Relaxed structures from a DFT study of these cases:
- a Si dangling bond (backed by three Si) with added NH2 near the interface of HfO2 on Si(001)
- a Si dangling bond (backed by three Si) near the interface of HfO2 on Si(001)

They can include metastable forms and reference structures, such as a clean host or a free molecule. Learned potentials proposed many of the starting structures, and made any amorphous part.

A periodic cell (H5Hf39NO90Si104), relaxed in r2SCAN:
239
Lattice="10.8885 0 0 0 10.8885 0 -0.3885 -0.5417 31.6355" pbc="T T T"
O 1.32 9.327 0.154
O 1.192 4.13 0.266
Si 7.634 8.365 0.372
Si 0.16 10.467 0.398
Si 5.355 10.695 0.42
Si 2.41 3.059 0.528
Si 10.873 5.174 0.648
Si 7.441 3.163 0.723
Si 5.825 4.959 0.715
Si 2.388 8.201 0.678
Si 1.24 1.298 1.667
Si 9.322 9.46 1.682
Si 6.534 1.319 1.83
Si 9.303 4.006 1.911
Si 3.974 4.089 1.92
Si 6.694 6.777 1.886
Si 3.924 9.481 1.868
Si 1.142 6.728 1.966
Si 8.009 -0.04 3.099
Si 10.724 2.582 3.132
Si 2.548 -0.004 3.166
Si 5.278 8.104 3.218
Si 10.623 8.133 3.19
Si 5.215 2.638 3.272
Si 2.585 5.422 3.267
Si 8.048 5.45 3.283
Si 9.353 1.282 4.529
Si 1.187 3.993 4.52
Si 1.152 9.502 4.508
Si 6.662 9.495 4.516
Si 3.872 1.294 4.616
Si 6.625 4.042 4.562
Si 3.91 6.785 4.616
Si 9.379 6.782 4.642
Si 5.286 -0.065 5.908
Si 10.695 -0.06 5.913
Si 2.521 2.671 5.942
Si 8.001 2.665 5.894
Si 5.266 5.392 5.943
Si 10.752 5.375 5.915
Si 2.512 8.148 5.91
Si 7.982 8.145 5.934
Si 1.158 1.307 7.28
Si 6.636 1.307 7.276
Si 3.896 4.03 7.303
Si 9.362 4.028 7.256
Si 1.195 6.748 7.292
Si 6.628 6.772 7.281
Si 3.902 9.48 7.263
Si 9.347 9.479 7.303
Si 2.545 -0.046 8.613
Si 5.27 2.66 8.647
Si 10.705 2.678 8.636
Si 8.007 5.403 8.604
Si 5.243 8.111 8.63
Si 10.703 8.099 8.649
Si 7.982 -0.052 8.661
Si 2.548 5.394 8.672
Si 3.881 1.3 10.003
Si 9.355 1.325 9.999
Si 1.172 4.02 10.023
Si 6.65 4.056 9.966
Si 9.345 6.729 10.016
Si 3.923 6.751 10.024
Si 1.208 9.467 9.972
Si 6.59 9.466 10.004
Si 10.748 -0.045 11.313
Si 8.009 2.721 11.333
Si 7.924 8.061 11.345
Si 5.221 -0.063 11.373
Si 2.536 2.658 11.388
Si 5.288 5.371 11.363
Si 10.715 5.382 11.397
Si 2.555 8.122 11.36
Si 6.572 1.406 12.621
Si 9.33 9.472 12.563
Si 3.921 4.023 12.729
Si 1.231 6.744 12.722
Si 1.189 1.28 12.761
Si 9.355 4.029 12.78
Si 6.594 6.706 12.792
Si 3.882 9.452 12.783
Si 7.977 0.02 13.804
Si 10.66 8.121 13.929
Si -0.135 2.666 14.131
Si 5.26 2.673 14.127
Si 2.638 5.405 14.116
Si 2.539 -0.061 14.173
Si 7.965 5.341 14.174
Si 5.198 8.047 14.158
Si 6.681 9.557 15.145
Si 9.244 1.282 15.299
Si 9.438 6.726 15.37
Si 1.108 9.383 15.385
Si 1.313 3.998 15.47
Si 3.966 1.264 15.559
Si 6.59 3.997 15.598
Si 3.898 6.719 15.701
Si 8.123 8.316 16.425
Si 0.272 5.725 16.619
Si 1.824 7.53 16.632
Si 10.335 10.563 16.555
Si 5.569 -0.039 16.746
Si 7.691 2.273 16.773
Si 2.925 2.929 16.88
Si 5.148 5.182 17.105
O 9.172 9.467 17.197
O 6.645 1.091 17.321
O 6.993 7.62 17.324
O 4.036 3.991 17.571
O 10.615 0.383 18.023
H 8.388 2.822 17.963
O 5.026 9.882 17.977
O -0.049 5.347 18.168
N 1.376 7.965 18.215
O 2.348 2.314 18.279
O 5.742 5.735 18.534
H 1.409 8.895 18.608
H 1.067 7.273 18.88
Hf 5.989 7.988 19.016
Hf 9.229 10.231 19.313
O 7.719 8.983 19.403
Hf 0.998 1.413 19.462
O 3.948 7.909 19.582
O 1.709 10.337 19.579
Hf 3.725 10.018 19.735
O 10.566 2.837 19.783
O 8.588 6.16 19.846
O 8.093 0.907 19.887
O 4.343 1.085 19.93
Hf 10.109 4.857 19.949
O 5.982 3.027 20.041
Hf 3.943 3.192 20.198
O 10.117 8.764 20.339
Hf 6.838 4.968 20.445
O 2.488 4.586 20.472
O 8.509 3.785 20.657
O 6.522 7.131 20.74
O 5.514 9.763 20.652
O 10.497 0.388 20.791
Hf 6.259 0.939 20.78
O 2.093 1.999 21.064
O 4.823 5.078 21.054
Hf 3.363 6.648 21.139
Hf 8.376 7.865 21.179
Hf 9.224 2.019 21.389
O 0.347 5.303 21.52
Hf 0.869 9.613 21.516
O 1.535 7.672 21.571
O 2.973 10.092 21.661
O 7.659 9.908 21.891
O 7.328 1.964 22.196
O 4.052 2.908 22.234
Hf 1.67 3.841 22.276
O 4.441 7.696 22.337
O 9.151 6.382 22.423
O 6.912 4.961 22.498
O -0.214 2.854 22.559
O 5.258 0.509 22.658
Hf 3.212 0.901 22.757
Hf 5.716 9.149 22.769
O 3.043 5.463 22.929
O 10.227 8.77 22.892
Hf 0.175 6.788 22.996
Hf 5.024 4.554 23.222
O 7.425 7.984 23.25
O 1.097 -0.2 23.273
O 9.245 0.794 23.406
O 2.051 2.3 23.682
Hf 8.643 9.781 23.725
Hf 7.85 6.029 24.023
Hf 0.224 1.519 24.099
Hf 6.8 1.512 24.107
O 0.874 5.07 24.055
O 1.658 7.762 24.343
O 5.978 3.264 24.405
O 6.695 10.379 24.429
O 3.316 -0.209 24.511
O 5.742 6.017 24.515
O 9.951 6.68 24.843
O 4.979 8.622 24.762
Hf 2.631 6.024 24.951
O 3.677 4.273 25.09
O 8.561 4.44 25.221
Hf 1.671 9.605 25.277
O 5.161 1.355 25.62
O 0.275 2.894 25.552
O 8.873 9.64 25.717
O 0.736 0.429 25.801
O 8.014 1.537 25.774
Hf 10.533 4.834 25.774
O 7.668 7.067 25.844
Hf 4.791 10.299 25.914
Hf 5.692 7.281 26.098
Hf 4.405 3.025 26.403
O 3.679 6.86 26.489
O 1.428 5.694 26.55
Hf 9.425 7.795 26.576
O 0.363 8.736 26.732
O 3.062 9.513 26.796
Hf 7.822 3.307 26.862
O 5.964 4.208 26.899
O 6.243 9.218 27.058
Hf 8.027 -0.118 27.325
O 2.532 2.715 27.344
Hf 0.5 1.849 27.369
O 9.798 3.407 27.366
O 9.91 6.016 27.516
O 9.836 0.521 27.874
O 4.511 0.334 27.955
O 7.115 1.715 28.032
Hf 2.368 6.698 28.127
O 6.137 6.748 28.108
O 8.916 8.92 28.222
O 1.451 0.243 28.559
O 3.702 5.305 28.671
Hf -0.054 9.742 28.695
O 4.755 2.967 28.766
O 7.846 4.341 28.752
Hf 3.135 9.953 28.828
Hf 5.88 4.907 28.886
Hf 10.121 4.651 29.026
O 1.65 8.486 29.008
O 0.558 3 29.097
O 6.946 -0.434 29.203
Hf 2.535 3.639 29.156
O 1.229 5.392 29.185
O 4.373 8.432 29.225
Hf 6.361 8.49 29.181
Hf 5.654 1.182 29.289
O 7.483 7.345 30.479
O 10.217 10.25 30.52
O 4.421 -0.046 30.64
O 2.795 2.43 30.734
O 5.359 4.864 30.797
H 7.261 2.285 30.876
O 9.784 5.128 30.919
H 2.651 6.981 31.157
O 6.081 9.003 31.566

A periodic cell (H5Hf39NO90Si104), relaxed in r2SCAN:
239
Lattice="10.8885 0 0 0 10.8885 0 -0.3885 -0.5417 31.6355" pbc="T T T"
O 1.32 9.328 0.154
O 1.192 4.131 0.266
Si 7.634 8.365 0.372
Si 0.16 10.467 0.398
Si 5.354 10.695 0.421
Si 2.41 3.06 0.528
Si 10.873 5.175 0.648
Si 7.441 3.164 0.723
Si 5.825 4.96 0.715
Si 2.388 8.201 0.678
Si 1.239 1.298 1.667
Si 9.322 9.461 1.682
Si 6.533 1.32 1.83
Si 9.302 4.007 1.911
Si 3.973 4.09 1.92
Si 6.693 6.778 1.887
Si 3.924 9.482 1.869
Si 1.142 6.729 1.966
Si 8.009 -0.039 3.099
Si 10.724 2.583 3.132
Si 2.548 -0.003 3.166
Si 5.278 8.105 3.218
Si 10.623 8.133 3.19
Si 5.215 2.639 3.272
Si 2.585 5.422 3.267
Si 8.048 5.45 3.283
Si 9.352 1.282 4.529
Si 1.187 3.993 4.52
Si 1.152 9.503 4.508
Si 6.662 9.496 4.517
Si 3.872 1.295 4.617
Si 6.625 4.043 4.562
Si 3.909 6.785 4.616
Si 9.378 6.783 4.642
Si 5.286 -0.064 5.908
Si 10.694 -0.059 5.913
Si 2.52 2.672 5.943
Si 8 2.666 5.894
Si 5.265 5.393 5.943
Si 10.751 5.375 5.915
Si 2.511 8.148 5.91
Si 7.981 8.145 5.934
Si 1.157 1.308 7.28
Si 6.635 1.307 7.276
Si 3.896 4.031 7.303
Si 9.362 4.029 7.256
Si 1.195 6.748 7.292
Si 6.628 6.773 7.281
Si 3.902 9.481 7.263
Si 9.346 9.479 7.304
Si 2.544 -0.045 8.613
Si 5.269 2.661 8.647
Si 10.704 2.678 8.636
Si 8.006 5.403 8.604
Si 5.243 8.112 8.63
Si 10.702 8.099 8.649
Si 7.982 -0.051 8.661
Si 2.547 5.395 8.672
Si 3.881 1.3 10.004
Si 9.355 1.325 9.999
Si 1.172 4.02 10.023
Si 6.65 4.057 9.966
Si 9.344 6.73 10.016
Si 3.922 6.752 10.024
Si 1.207 9.468 9.972
Si 6.589 9.467 10.004
Si 10.747 -0.044 11.313
Si 8.008 2.722 11.333
Si 7.923 8.062 11.345
Si 5.221 -0.063 11.373
Si 2.536 2.658 11.388
Si 5.288 5.371 11.363
Si 10.714 5.383 11.397
Si 2.555 8.123 11.36
Si 6.571 1.406 12.621
Si 9.33 9.472 12.563
Si 3.921 4.023 12.729
Si 1.231 6.745 12.722
Si 1.188 1.28 12.761
Si 9.354 4.029 12.78
Si 6.594 6.706 12.792
Si 3.881 9.452 12.784
Si 7.976 0.02 13.804
Si 10.66 8.121 13.93
Si -0.136 2.666 14.131
Si 5.259 2.674 14.127
Si 2.637 5.406 14.116
Si 2.538 -0.061 14.173
Si 7.964 5.342 14.174
Si 5.197 8.047 14.158
Si 6.681 9.558 15.145
Si 9.243 1.283 15.299
Si 9.437 6.726 15.37
Si 1.108 9.384 15.386
Si 1.313 3.998 15.47
Si 3.966 1.265 15.558
Si 6.589 3.998 15.598
Si 3.897 6.719 15.701
Si 8.123 8.316 16.425
Si 0.271 5.726 16.619
Si 1.823 7.53 16.632
Si 10.334 10.563 16.555
Si 5.568 -0.039 16.745
Si 7.69 2.274 16.773
Si 2.924 2.93 16.879
Si 5.147 5.182 17.105
O 9.172 9.467 17.197
O 6.643 1.092 17.321
O 6.992 7.62 17.324
O 4.035 3.991 17.571
O 10.615 0.383 18.023
H 8.386 2.824 17.964
O 5.026 9.882 17.976
O -0.048 5.347 18.168
N 1.377 7.96 18.218
O 2.346 2.313 18.277
O 5.741 5.736 18.534
H 1.407 8.889 18.612
H 1.065 7.266 18.879
Hf 5.988 7.989 19.016
Hf 9.229 10.231 19.313
O 7.72 8.983 19.403
Hf 0.998 1.412 19.462
O 3.948 7.91 19.583
O 1.709 10.337 19.578
Hf 3.725 10.019 19.735
O 10.566 2.837 19.782
O 8.588 6.16 19.846
O 8.093 0.908 19.886
O 4.344 1.086 19.929
Hf 10.11 4.857 19.949
O 5.983 3.027 20.041
Hf 3.944 3.193 20.198
O 10.117 8.764 20.338
Hf 6.838 4.968 20.445
O 2.489 4.587 20.472
O 8.51 3.785 20.658
O 6.523 7.132 20.74
O 5.515 9.763 20.651
O 10.497 0.388 20.791
Hf 6.259 0.939 20.78
O 2.094 1.999 21.063
O 4.824 5.079 21.054
Hf 3.363 6.648 21.138
Hf 8.376 7.865 21.179
Hf 9.225 2.02 21.389
O 0.348 5.304 21.52
Hf 0.87 9.613 21.517
O 1.536 7.673 21.572
O 2.973 10.093 21.661
O 7.66 9.909 21.89
O 7.329 1.965 22.196
O 4.051 2.909 22.234
Hf 1.671 3.842 22.276
O 4.441 7.696 22.337
O 9.151 6.382 22.423
O 6.913 4.961 22.498
O -0.214 2.854 22.558
O 5.258 0.51 22.657
Hf 3.212 0.901 22.757
Hf 5.716 9.149 22.768
O 3.043 5.464 22.929
O 10.227 8.771 22.891
Hf 0.175 6.789 22.996
Hf 5.024 4.555 23.222
O 7.426 7.984 23.25
O 1.098 -0.2 23.273
O 9.245 0.794 23.406
O 2.051 2.3 23.682
Hf 8.643 9.782 23.725
Hf 7.851 6.03 24.023
Hf 0.225 1.52 24.099
Hf 6.8 1.513 24.107
O 0.874 5.071 24.055
O 1.658 7.763 24.343
O 5.977 3.264 24.404
O 6.696 10.379 24.429
O 3.317 -0.209 24.511
O 5.743 6.017 24.515
O 9.951 6.681 24.843
O 4.98 8.622 24.762
Hf 2.631 6.025 24.951
O 3.677 4.273 25.09
O 8.561 4.44 25.222
Hf 1.671 9.605 25.277
O 5.161 1.356 25.62
O 0.275 2.895 25.551
O 8.873 9.641 25.717
O 0.737 0.43 25.801
O 8.015 1.538 25.775
Hf 10.534 4.835 25.774
O 7.669 7.068 25.844
Hf 4.792 10.299 25.914
Hf 5.692 7.281 26.098
Hf 4.406 3.026 26.402
O 3.68 6.86 26.489
O 1.429 5.695 26.55
Hf 9.426 7.796 26.576
O 0.363 8.737 26.732
O 3.063 9.513 26.796
Hf 7.823 3.307 26.863
O 5.965 4.208 26.899
O 6.244 9.218 27.058
Hf 8.028 -0.118 27.325
O 2.533 2.715 27.343
Hf 0.501 1.85 27.369
O 9.799 3.407 27.367
O 9.911 6.017 27.516
O 9.837 0.521 27.874
O 4.511 0.334 27.955
O 7.116 1.715 28.033
Hf 2.369 6.698 28.127
O 6.138 6.748 28.109
O 8.916 8.92 28.223
O 1.451 0.244 28.559
O 3.703 5.305 28.67
Hf -0.054 9.742 28.695
O 4.756 2.967 28.767
O 7.847 4.341 28.752
Hf 3.136 9.953 28.827
Hf 5.881 4.907 28.886
Hf 10.123 4.651 29.026
O 1.651 8.486 29.008
O 0.559 3 29.097
O 6.946 -0.434 29.203
Hf 2.536 3.639 29.156
O 1.23 5.392 29.185
O 4.373 8.431 29.225
Hf 6.361 8.49 29.182
Hf 5.654 1.182 29.289
O 7.483 7.346 30.479
O 10.217 10.251 30.52
O 4.421 -0.046 30.64
O 2.795 2.431 30.734
O 5.359 4.865 30.797
H 7.26 2.285 30.876
O 9.784 5.128 30.918
H 2.652 6.983 31.158
O 6.081 9.003 31.567

A periodic cell (H5Hf39NO90Si104), relaxed in r2SCAN:
239
Lattice="10.8885 0 0 0 10.8885 0 -0.3885 -0.5417 31.6355" pbc="T T T"
O 1.33 9.351 0.151
O 1.192 4.151 0.265
Si 7.64 8.382 0.374
Si 0.159 10.479 0.393
Si 5.362 10.711 0.418
Si 2.402 3.071 0.535
Si 10.866 5.189 0.639
Si 7.447 3.179 0.724
Si 5.829 4.972 0.714
Si 2.393 8.219 0.674
Si 1.233 1.314 1.668
Si 9.326 9.477 1.685
Si 6.537 1.337 1.831
Si 9.304 4.025 1.914
Si 3.974 4.106 1.915
Si 6.696 6.795 1.884
Si 3.929 9.501 1.865
Si 1.139 6.747 1.954
Si 8.014 -0.019 3.099
Si 10.726 2.603 3.135
Si 2.552 0.016 3.161
Si 5.283 8.125 3.215
Si 10.628 8.152 3.188
Si 5.218 2.659 3.269
Si 2.586 5.444 3.258
Si 8.052 5.472 3.282
Si 9.354 1.304 4.529
Si 1.191 4.017 4.518
Si 1.156 9.524 4.504
Si 6.666 9.517 4.515
Si 3.874 1.317 4.613
Si 6.628 4.065 4.559
Si 3.911 6.807 4.609
Si 9.383 6.805 4.641
Si 5.291 -0.04 5.905
Si 10.7 -0.036 5.909
Si 2.526 2.697 5.939
Si 8.004 2.691 5.892
Si 5.269 5.418 5.937
Si 10.758 5.401 5.915
Si 2.518 8.173 5.904
Si 7.987 8.17 5.931
Si 1.162 1.333 7.274
Si 6.64 1.334 7.273
Si 3.902 4.058 7.298
Si 9.366 4.054 7.253
Si 1.204 6.779 7.29
Si 6.632 6.797 7.275
Si 3.906 9.506 7.258
Si 9.352 9.506 7.301
Si 2.55 -0.017 8.607
Si 5.277 2.691 8.643
Si 10.709 2.704 8.63
Si 8.012 5.43 8.6
Si 5.249 8.138 8.624
Si 10.712 8.133 8.646
Si 7.99 -0.022 8.657
Si 2.558 5.426 8.668
Si 3.886 1.331 9.996
Si 9.36 1.356 9.999
Si 1.178 4.051 10.011
Si 6.657 4.085 9.965
Si 3.935 6.78 10.025
Si 9.354 6.759 10.006
Si 1.212 9.506 9.973
Si 6.594 9.495 9.994
Si -0.132 0 11.32
Si 8.015 2.754 11.336
Si 7.935 8.093 11.33
Si 5.229 -0.03 11.361
Si 2.543 2.696 11.376
Si 5.304 5.401 11.368
Si 10.721 5.409 11.386
Si 2.562 8.155 11.351
Si 6.576 1.434 12.618
Si 9.333 9.505 12.552
Si 3.931 4.047 12.724
Si 1.239 6.77 12.705
Si 1.192 1.346 12.765
Si 9.364 4.065 12.782
Si 6.629 6.734 12.789
Si 3.888 9.491 12.768
Si 7.985 0.052 13.801
Si 10.653 8.137 13.903
Si 2.548 -0.004 14.148
Si 5.262 2.696 14.128
Si 2.644 5.433 14.103
Si 5.23 8.091 14.122
Si -0.125 2.735 14.159
Si 7.997 5.375 14.196
Si 6.689 9.593 15.144
Si 9.242 1.326 15.294
Si 1.097 9.435 15.31
Si 9.475 6.766 15.404
Si 1.312 4.094 15.518
Si 3.958 1.297 15.565
Si 6.598 4.02 15.593
Si 3.959 6.739 15.641
Si 8.119 8.342 16.427
Si 10.332 10.6 16.534
Si 1.997 7.676 16.559
Si 5.551 -0.031 16.747
Si 0.367 5.889 16.706
Si 7.677 2.288 16.781
Si 2.915 2.967 16.891
Si 5.166 5.198 17.107
O 9.186 9.491 17.187
O 6.63 1.102 17.314
O 6.992 7.646 17.327
O 4.035 4.027 17.551
O 10.637 0.394 18.007
H 8.373 2.834 17.971
O 5.018 9.869 17.96
N 2.043 8.479 18.134
H 1.233 9.086 18.209
O 2.353 2.34 18.292
O 0.054 5.507 18.25
O 5.77 5.732 18.534
H 1.934 7.805 18.886
Hf 6.006 7.988 19.052
Hf 9.229 10.258 19.305
O 7.739 8.983 19.41
Hf 0.984 1.45 19.479
O 3.988 7.785 19.638
Hf 3.626 9.91 19.65
O 1.641 10.42 19.69
O 10.547 2.875 19.766
O 8.587 6.169 19.828
O 8.058 0.907 19.859
O 4.296 1.011 19.925
O 5.962 2.993 20.011
Hf 10.12 4.89 19.962
Hf 3.944 3.136 20.221
O 10.139 8.768 20.286
Hf 6.828 4.954 20.441
O 2.494 4.546 20.5
O 5.466 9.689 20.584
O 8.5 3.799 20.652
O 10.437 0.412 20.788
Hf 6.218 0.853 20.752
O 6.545 7.122 20.77
O 2.082 1.993 21.083
O 4.828 5.033 21.073
Hf 3.359 6.574 21.18
Hf 8.407 7.863 21.174
Hf 9.175 2.024 21.379
O 0.352 5.283 21.541
Hf 0.855 9.597 21.503
O 1.524 7.648 21.562
O 2.977 10.018 21.644
O 7.608 9.9 21.877
O 7.278 1.93 22.161
O 4.085 2.839 22.251
Hf 1.653 3.804 22.291
O 9.145 6.35 22.408
O 4.438 7.621 22.378
O 6.911 4.939 22.499
O 5.243 0.431 22.636
O -0.241 2.829 22.557
Hf 3.202 0.841 22.731
Hf 5.689 9.096 22.741
O 10.168 8.737 22.84
O 3.044 5.394 22.955
Hf 0.166 6.77 23
Hf 5.04 4.501 23.24
O 1.068 -0.239 23.266
O 7.424 7.971 23.251
O 9.195 0.783 23.405
O 2.036 2.248 23.674
Hf 8.608 9.76 23.72
Hf 7.84 6.016 24.011
Hf 0.201 1.487 24.088
Hf 6.792 1.481 24.08
O 0.862 5.045 24.06
O 1.645 7.728 24.344
O 6.051 3.256 24.42
O 6.674 10.353 24.441
O 3.298 -0.256 24.492
O 5.731 5.988 24.519
O 9.939 6.666 24.836
O 4.971 8.593 24.755
Hf 2.627 5.981 24.956
O 3.68 4.225 25.112
O 8.555 4.43 25.207
Hf 1.661 9.576 25.276
O 0.256 2.865 25.541
O 5.12 1.345 25.567
O 8.875 9.621 25.704
O 0.722 0.401 25.794
O 7.999 1.509 25.763
Hf 10.517 4.808 25.767
O 7.654 7.048 25.843
Hf 4.793 10.28 25.886
Hf 5.677 7.258 26.095
Hf 4.375 2.976 26.437
O 1.416 5.655 26.548
O 3.662 6.833 26.492
Hf 9.411 7.775 26.571
O 0.357 8.705 26.738
Hf 7.788 3.292 26.822
O 3.062 9.49 26.786
O 5.929 4.188 26.901
O 6.237 9.208 27.049
Hf 8.011 -0.128 27.305
O 9.765 3.38 27.349
Hf 0.474 1.828 27.362
O 2.499 2.695 27.356
O 9.895 5.994 27.506
O 4.496 0.342 27.93
O 9.82 0.497 27.868
O 7.089 1.707 28.007
Hf 2.33 6.67 28.121
O 6.12 6.738 28.111
O 8.898 8.899 28.216
O 1.435 0.223 28.549
O 7.827 4.33 28.732
O 3.67 5.294 28.688
Hf -0.067 9.723 28.691
O 4.729 2.956 28.772
Hf 3.13 9.937 28.804
Hf 5.859 4.895 28.877
Hf 10.073 4.625 29.014
O 1.65 8.469 29.004
O 0.518 2.979 29.094
O 6.942 -0.434 29.19
Hf 2.493 3.629 29.164
O 1.191 5.373 29.182
O 4.394 8.459 29.244
Hf 6.375 8.487 29.173
Hf 5.639 1.172 29.277
O 7.496 7.359 30.485
O 10.206 10.245 30.515
O 4.429 -0.025 30.643
O 2.774 2.425 30.737
O 5.366 4.87 30.795
H 7.268 2.3 30.879
O 9.763 5.119 30.91
H 2.657 6.998 31.155
O 6.093 9.022 31.573

A periodic cell (H5Hf39NO90Si104), relaxed in r2SCAN:
239
Lattice="10.8885 0 0 0 10.8885 0 -0.3885 -0.5417 31.6355" pbc="T T T"
O 1.317 9.321 0.154
O 1.19 4.124 0.268
Si 7.634 8.362 0.373
Si 0.161 10.464 0.398
Si 5.355 10.693 0.419
Si 2.412 3.058 0.527
Si 10.874 5.172 0.649
Si 7.44 3.161 0.724
Si 5.825 4.957 0.714
Si 2.387 8.197 0.678
Si 1.241 1.294 1.667
Si 9.322 9.457 1.681
Si 6.533 1.317 1.83
Si 9.302 4.004 1.91
Si 3.974 4.087 1.92
Si 6.692 6.775 1.887
Si 3.924 9.479 1.867
Si 1.142 6.725 1.968
Si 8.008 -0.044 3.099
Si 10.723 2.578 3.13
Si 2.547 -0.008 3.166
Si 5.275 8.101 3.218
Si 10.622 8.129 3.19
Si 5.213 2.635 3.272
Si 2.584 5.417 3.268
Si 8.046 5.446 3.283
Si 9.351 1.278 4.528
Si 1.185 3.988 4.518
Si 1.15 9.498 4.509
Si 6.659 9.491 4.516
Si 3.87 1.291 4.616
Si 6.623 4.038 4.563
Si 3.907 6.78 4.617
Si 9.376 6.779 4.641
Si 5.283 -0.069 5.907
Si 10.691 -0.065 5.914
Si 2.517 2.666 5.941
Si 7.998 2.66 5.894
Si 5.262 5.388 5.944
Si 10.748 5.37 5.912
Si 2.508 8.141 5.912
Si 7.979 8.14 5.932
Si 1.155 1.302 7.279
Si 6.632 1.302 7.276
Si 3.891 4.025 7.302
Si 9.36 4.024 7.255
Si 1.188 6.741 7.292
Si 6.625 6.768 7.28
Si 3.901 9.474 7.262
Si 9.342 9.474 7.304
Si 2.541 -0.054 8.61
Si 5.264 2.654 8.646
Si 10.701 2.672 8.634
Si 8.003 5.398 8.602
Si 5.242 8.107 8.631
Si 10.695 8.092 8.65
Si 7.976 -0.058 8.662
Si 2.539 5.387 8.671
Si 3.876 1.29 10.001
Si 9.351 1.319 9.996
Si 1.166 4.012 10.027
Si 6.645 4.052 9.961
Si 3.913 6.747 10.018
Si 9.335 6.725 10.018
Si 1.203 9.461 9.969
Si 6.585 9.462 10.011
Si 10.743 -0.052 11.308
Si 8.003 2.715 11.327
Si 5.213 -0.069 11.378
Si 2.528 2.639 11.387
Si 5.277 5.365 11.351
Si 10.706 5.378 11.396
Si 2.551 8.118 11.358
Si 7.917 8.056 11.356
Si 6.571 1.398 12.62
Si 9.338 9.464 12.569
Si 3.923 4.003 12.713
Si 1.227 6.74 12.717
Si 1.182 1.26 12.765
Si 9.345 4.022 12.776
Si 6.566 6.701 12.789
Si 3.867 9.451 12.792
Si 7.975 0.01 13.802
Si 10.676 8.126 13.941
Si -0.143 2.654 14.12
Si 5.259 2.668 14.126
Si 2.632 5.38 14.088
Si 2.522 -0.079 14.197
Si 7.936 5.333 14.155
Si 5.177 8.046 14.17
Si 6.673 9.558 15.15
Si 9.237 1.278 15.295
Si 9.4 6.729 15.328
Si 1.307 3.993 15.447
Si 1.117 9.354 15.451
Si 3.959 1.268 15.554
Si 6.578 4.002 15.604
Si 3.861 6.685 15.69
Si 8.122 8.322 16.427
Si 0.188 5.688 16.569
Si 10.338 10.569 16.557
Si 5.566 -0.027 16.742
Si 1.809 7.429 16.669
Si 7.693 2.28 16.772
Si 2.917 2.932 16.875
Si 5.135 5.185 17.12
O 9.191 9.455 17.202
O 6.648 1.096 17.32
O 7.003 7.629 17.341
O 4.03 3.984 17.584
O 10.606 0.403 18.021
H 8.397 2.819 17.96
O 5.03 9.893 17.975
O 10.664 5.232 18.065
O 2.332 2.301 18.26
N 1.673 7.505 18.381
O 5.728 5.754 18.542
H 0.782 7.79 18.77
H 2.449 7.905 18.885
Hf 6.013 8.023 19.036
Hf 9.242 10.253 19.316
O 7.742 9.001 19.411
Hf 1.012 1.401 19.465
O 3.982 7.962 19.618
O 1.72 10.32 19.57
Hf 3.739 10.08 19.735
O 10.594 2.837 19.813
O 8.106 0.929 19.89
O 4.368 1.121 19.918
Hf 10.125 4.863 19.928
O 8.609 6.182 19.859
O 6.006 3.053 20.048
Hf 3.965 3.215 20.206
O 10.159 8.756 20.284
O 2.502 4.585 20.482
Hf 6.858 4.991 20.455
O 8.531 3.802 20.648
O 5.537 9.797 20.649
O 10.503 0.385 20.795
Hf 6.28 0.967 20.786
O 6.547 7.157 20.755
O 2.112 1.997 21.066
O 4.837 5.094 21.06
Hf 3.362 6.642 21.15
Hf 8.418 7.877 21.185
Hf 9.246 2.035 21.391
O 0.362 5.311 21.516
Hf 0.895 9.613 21.494
O 1.557 7.682 21.59
O 2.993 10.114 21.661
O 7.687 9.913 21.885
O 7.349 1.986 22.202
O 4.071 2.917 22.238
Hf 1.674 3.842 22.275
O 4.453 7.7 22.334
O 9.16 6.373 22.43
O 6.925 4.963 22.503
O -0.203 2.861 22.573
O 5.278 0.525 22.66
Hf 3.233 0.912 22.765
O 10.211 8.758 22.839
Hf 5.737 9.148 22.757
O 3.052 5.47 22.931
Hf 0.184 6.787 22.993
Hf 5.037 4.561 23.229
O 1.095 -0.218 23.278
O 7.443 7.991 23.255
O 9.256 0.802 23.41
O 2.062 2.301 23.684
Hf 8.659 9.787 23.724
Hf 7.864 6.035 24.027
Hf 0.238 1.513 24.102
Hf 6.819 1.518 24.11
O 0.884 5.071 24.057
O 1.66 7.764 24.347
O 5.988 3.268 24.411
O 6.716 10.384 24.42
O 3.326 -0.202 24.512
O 5.755 6.024 24.517
O 9.963 6.685 24.843
O 4.995 8.631 24.756
Hf 2.639 6.029 24.954
O 3.689 4.279 25.09
O 8.572 4.444 25.226
Hf 1.683 9.607 25.277
O 5.176 1.357 25.62
O 0.284 2.894 25.553
O 8.89 9.643 25.716
O 0.751 0.431 25.806
O 8.027 1.54 25.78
Hf 10.545 4.835 25.775
O 7.68 7.072 25.848
Hf 4.802 10.303 25.913
Hf 5.703 7.289 26.097
Hf 4.419 3.029 26.401
O 3.69 6.867 26.487
O 1.44 5.696 26.554
Hf 9.439 7.798 26.578
O 0.376 8.739 26.735
O 3.076 9.517 26.796
Hf 7.835 3.309 26.869
O 5.977 4.209 26.903
O 6.255 9.223 27.057
Hf 8.04 -0.116 27.327
O 2.546 2.718 27.343
Hf 0.512 1.853 27.372
O 9.811 3.411 27.37
O 9.924 6.019 27.518
O 9.849 0.525 27.875
O 4.523 0.338 27.955
O 7.128 1.717 28.037
Hf 2.382 6.704 28.129
O 6.147 6.751 28.107
O 8.928 8.923 28.223
O 1.462 0.247 28.561
O 3.716 5.308 28.667
Hf -0.042 9.745 28.697
O 4.767 2.969 28.77
O 7.857 4.344 28.754
Hf 3.147 9.958 28.828
Hf 5.892 4.911 28.887
Hf 10.138 4.655 29.028
O 1.662 8.49 29.01
O 0.573 3.005 29.097
O 6.956 -0.434 29.205
Hf 2.551 3.642 29.155
O 1.244 5.397 29.188
O 4.379 8.429 29.221
Hf 6.367 8.491 29.181
Hf 5.666 1.184 29.29
O 7.484 7.343 30.48
O 10.222 10.252 30.52
O 4.425 -0.048 30.638
O 2.801 2.433 30.735
O 5.361 4.865 30.797
H 7.261 2.283 30.877
O 9.791 5.13 30.919
H 2.651 6.977 31.159
O 6.082 9.001 31.566
